Relaxed crystal structures

TiW3Si2 (P4mm), relaxed in r2SCAN:
{"group": "P4mm", "cell": {"a": 3.208, "c": 8.574}, "sites": [["Ti", "1a", 0, 0, 0], ["W", "1a", 0, 0, 0.362], ["W", "1b", 0.5, 0.5, 0.1875], ["W", "1b", 0.5, 0.5, 0.8172], ["Si", "1a", 0, 0, 0.6749], ["Si", "1b", 0.5, 0.5, 0.5156]]}

TiW3Si2 (Fmm2), relaxed in r2SCAN:
{"group": "Fmm2", "cell": {"a": 4.927, "b": 8.44, "c": 8.394}, "sites": [["Ti", "4a", 0, 0, 0.165], ["W", "4a", 0, 0, 0.8405], ["W", "8c", 0, 0.3405, 0.0065], ["Si", "8b", 0.25, 0.25, 0.2556]]}

TiW3Si2 (Fdd2), relaxed in r2SCAN:
{"group": "Fdd2", "cell": {"a": 16.936, "b": 4.856, "c": 8.478}, "sites": [["Ti", "8a", 0, 0, 0.3336], ["W", "8a", 0, 0, 0.6685], ["W", "16b", 0.0794, -0.0004, 0.0024], ["Si", "16b", 0.3747, 0, 0.0018]]}

TiW3Si2 (Pmn21), relaxed in r2SCAN:
{"group": "Pmn2_1", "cell": {"a": 3.301, "b": 6.74, "c": 8.028}, "sites": [["Ti", "2a", 0, 0.7908, 0.67], ["W", "2a", 0, 0.2816, 0.8566], ["W", "2a", 0, 0.8874, 0.0791], ["W", "2a", 0, 0.3894, 0.4501], ["Si", "2a", 0, 0.5057, 0.1583], ["Si", "2a", 0, 0.0054, 0.3708]]}

TiW3Si2 (Fdd2), relaxed in r2SCAN:
{"group": "Fdd2", "cell": {"a": 4.871, "b": 8.479, "c": 16.913}, "sites": [["Ti", "8a", 0, 0, 0.081], ["W", "8a", 0, 0, 0.9204], ["W", "16b", -0.0075, 0.3299, 0.0043], ["Si", "8a", 0, 0, 0.3801], ["Si", "8a", 0, 0, 0.6284]]}

TiW3Si2 (P3212), relaxed in r2SCAN:
{"group": "P3_212", "cell": {"a": 4.875, "c": 12.707}, "sites": [["Ti", "3a", 0.1685, 0.8315, "2/3"], ["W", "3a", 0.8346, 0.1654, "2/3"], ["W", "6c", 0.5003, -0.0007, 0.4393], ["Si", "3b", -0.0012, 0.0012, "1/6"], ["Si", "3b", 0.5, 0.5, "1/6"]]}

TiW3Si2 (P1), relaxed in r2SCAN:
{"group": "P1", "cell": {"a": 4.867, "b": 4.891, "c": 8.81, "alpha": 82.05, "beta": 73.73, "gamma": 60.13}, "sites": [["Ti", "1a", 0.92, 0, 0.16], ["W", "1a", 0.0808, 0.0008, 0.8389], ["W", "1a", 0.6686, 0.4998, 0.6632], ["W", "1a", 0.828, 0.5003, 0.3445], ["W", "1a", 0.6583, 0.6658, 0.0044], ["W", "1a", 0.3306, 0.339, 0.0058], ["Ti", "1a", 0.4197, 0.1587, 0.5053], ["W", "1a", 0.0791, 0.8333, 0.506], ["Si", "1a", 0.6224, 0.0008, 0.7549], ["Si", "1a", 0.3724, 0.0001, 0.2548], ["Si", "1a", 0.3732, 0.4991, 0.2557], ["Si", "1a", 0.123, 0.4996, 0.7548]]}

TiW3Si2 (C2/c), relaxed in r2SCAN:
{"group": "C2/c", "cell": {"a": 4.865, "b": 8.479, "c": 8.808, "beta": 106.28}, "sites": [["Ti", "4e", 0, 0.5461, 0.25], ["W", "4e", 0, 0.2102, 0.25], ["W", "8f", 0.9183, 0.8752, 0.0902], ["Si", "8f", 0.6262, 0.8752, 0.5002]]}

TiW3Si2 (P6122), relaxed in r2SCAN:
{"group": "P6_122", "cell": {"a": 4.881, "c": 25.363}, "sites": [["Ti", "6b", 0.1728, 0.3456, 0.25], ["W", "6b", 0.8384, 0.6768, 0.25], ["W", "12c", 0.5023, 0.0034, 0.3034], ["Si", "6a", 0.0046, 0, 0], ["Si", "6a", 0.5052, 0, 0]]}

TiWSi (Fddd), relaxed in r2SCAN:
{"group": "Fddd", "origin": 2, "cell": {"a": 4.835, "b": 8.483, "c": 17.252}, "sites": [["Ti", "16f", 0.125, 0.2921, 0.125], ["W", "16g", 0.125, 0.125, 0.5476], ["Si", "16g", 0.125, 0.125, 0.2502]]}

TiWSi (Fmmm), relaxed in r2SCAN:
{"group": "Fmmm", "cell": {"a": 4.962, "b": 8.306, "c": 8.589}, "sites": [["Ti", "8h", 0, 0.1623, 0], ["W", "8i", 0, 0, 0.3441], ["Si", "8f", 0.25, 0.25, 0.25]]}

TiW3Si2 (F222), relaxed in r2SCAN:
{"group": "F222", "cell": {"a": 4.864, "b": 8.483, "c": 16.913}, "sites": [["Ti", "8g", 0, 0, 0.081], ["W", "8h", 0.25, 0.25, 0.3289], ["W", "8f", 0, 0.3315, 0], ["W", "8i", 0.25, 0.5804, 0.25], ["Si", "8g", 0, 0, 0.3759], ["Si", "8h", 0.25, 0.25, 0.6251]]}
